Relaxed crystal structures

SiB2O5 (C2), relaxed in HSE06:
{"group": "C2", "cell": {"a": 5.997, "b": 7.197, "c": 5.962, "beta": 114.55}, "sites": [["Si", "2b", 0, 0.6396, 0.5], ["B", "4c", 0.0831, 0.9215, 0.2293], ["O", "2a", 0, -0.0028, 0], ["O", "4c", 0.2626, 0.007, 0.4245], ["O", "4c", 0.9775, 0.7637, 0.2655]]}

Y2SiO5 (P21/c), relaxed in HSE06:
{"group": "P2_1/c", "cell": {"a": 9.055, "b": 6.849, "c": 6.69, "beta": 105.86}, "sites": [["Y", "4e", 0.1264, 0.1391, 0.4431], ["Y", "4e", 0.5272, 0.6249, 0.2321], ["Si", "4e", 0.2003, 0.5885, 0.4753], ["O", "4e", 0.2086, 0.4285, 0.6629], ["O", "4e", 0.1265, 0.4497, 0.2763], ["O", "4e", 0.3842, 0.6353, 0.5107], ["O", "4e", 0.1039, 0.7821, 0.4817], ["O", "4e", 0.3874, 0.3804, 0.0612]]}

Ac2SiO5 (P21/c), relaxed in PBE0:
{"group": "P2_1/c", "cell": {"a": 9.447, "b": 7.97, "c": 7.225, "beta": 109.6}, "sites": [["Ac", "4e", 0.1093, 0.1625, 0.4021], ["Ac", "4e", 0.5017, 0.626, 0.2308], ["Si", "4e", 0.2006, 0.5676, 0.4594], ["O", "4e", 0.2115, 0.4247, 0.6281], ["O", "4e", 0.1337, 0.4645, 0.2502], ["O", "4e", 0.3754, 0.6257, 0.506], ["O", "4e", 0.0909, 0.7238, 0.4523], ["O", "4e", 0.3908, 0.3692, 0.0448]]}

ThB2O5 (P21/c), relaxed in PBE0:
{"group": "P2_1/c", "cell": {"a": 4.732, "b": 7.362, "c": 9.234, "beta": 92.01}, "sites": [["Th", "4e", -0.0073, 0.1196, 0.3223], ["B", "4e", 0.4657, 0.2606, 0.0806], ["B", "4e", 0.5242, 0.4099, 0.3398], ["O", "4e", 0.2321, 0.383, 0.0425], ["O", "4e", 0.6323, 0.2823, 0.4528], ["O", "4e", 0.6622, 0.3444, 0.1978], ["O", "4e", 0.3547, 0.0933, 0.1464], ["O", "4e", 0.2247, 0.4057, 0.328]]}

ThB2O5 (P21/c), relaxed in HSE06:
{"group": "P2_1/c", "cell": {"a": 4.731, "b": 7.36, "c": 9.234, "beta": 92.01}, "sites": [["Th", "4e", -0.0073, 0.1195, 0.3224], ["B", "4e", 0.4656, 0.2605, 0.0806], ["B", "4e", 0.5242, 0.4098, 0.3397], ["O", "4e", 0.232, 0.383, 0.0424], ["O", "4e", 0.6322, 0.2823, 0.4528], ["O", "4e", 0.6622, 0.3444, 0.1978], ["O", "4e", 0.3546, 0.0933, 0.1464], ["O", "4e", 0.2247, 0.4057, 0.3279]]}

ThB2O5 (C2/c), relaxed in r2SCAN0:
{"group": "C2/c", "cell": {"a": 11.524, "b": 6.937, "c": 10.276, "beta": 101.41}, "sites": [["Th", "8f", 0.1819, 0.2022, 0.3066], ["B", "8f", 0.0255, 0.2541, 0.4996], ["B", "8f", 0.1342, 0.3021, 0.8577], ["O", "8f", 0.0235, 0.1967, 0.1257], ["O", "8f", 0.0365, 0.3227, 0.9111], ["O", "8f", 0.1458, 0.2527, 0.5305], ["O", "8f", 0.1858, 0.1314, 0.8389], ["O", "8f", 0.1828, 0.4605, 0.8112]]}

ThB2O5 (P321), relaxed in PBE0:
{"group": "P321", "cell": {"a": 4.293, "c": 4.501}, "sites": [["Th", "1a", 0, 0, 0], ["B", "2d", "1/3", "2/3", 0.4027], ["O", "2d", "1/3", "2/3", 0.0821], ["O", "3f", 0.3461, 0, 0.5]]}

ThB2O5 (Pmn21), relaxed in HSE06:
{"group": "Pmn2_1", "cell": {"a": 7.474, "b": 4.591, "c": 4.168}, "sites": [["Th", "2a", 0, 0.9595, 0], ["B", "4b", 0.3344, 0.5756, 0.0535], ["O", "4b", 0.3341, 0.8816, -0.0176], ["O", "2a", 0, 0.5794, 0.4593], ["O", "4b", 0.1754, 0.4494, 0.9081]]}

ThB2O5 (Pnc2), relaxed in HSE06:
{"group": "Pnc2", "cell": {"a": 4.446, "b": 7.43, "c": 4.33}, "sites": [["Th", "2a", 0, 0, 0], ["B", "4c", 0.415, 0.1668, 0.4931], ["O", "2b", 0.5, 0, 0.3348], ["O", "4c", 0.0911, 0.1672, 0.5004], ["O", "4c", 0.4699, 0.678, 0.3103]]}

ThB2O5 (I-42d), relaxed in HSE06:
{"group": "I-42d", "cell": {"a": 7.584, "c": 10.701}, "sites": [["Th", "8d", 0.4193, 0.25, 0.125], ["B", "16e", 0.1548, 0.9705, 0.081], ["O", "16e", 0.3177, 0.9555, 0.1578], ["O", "16e", 0.1783, 0.1344, 0.0055], ["O", "8c", 0, 0, 0.1598]]}
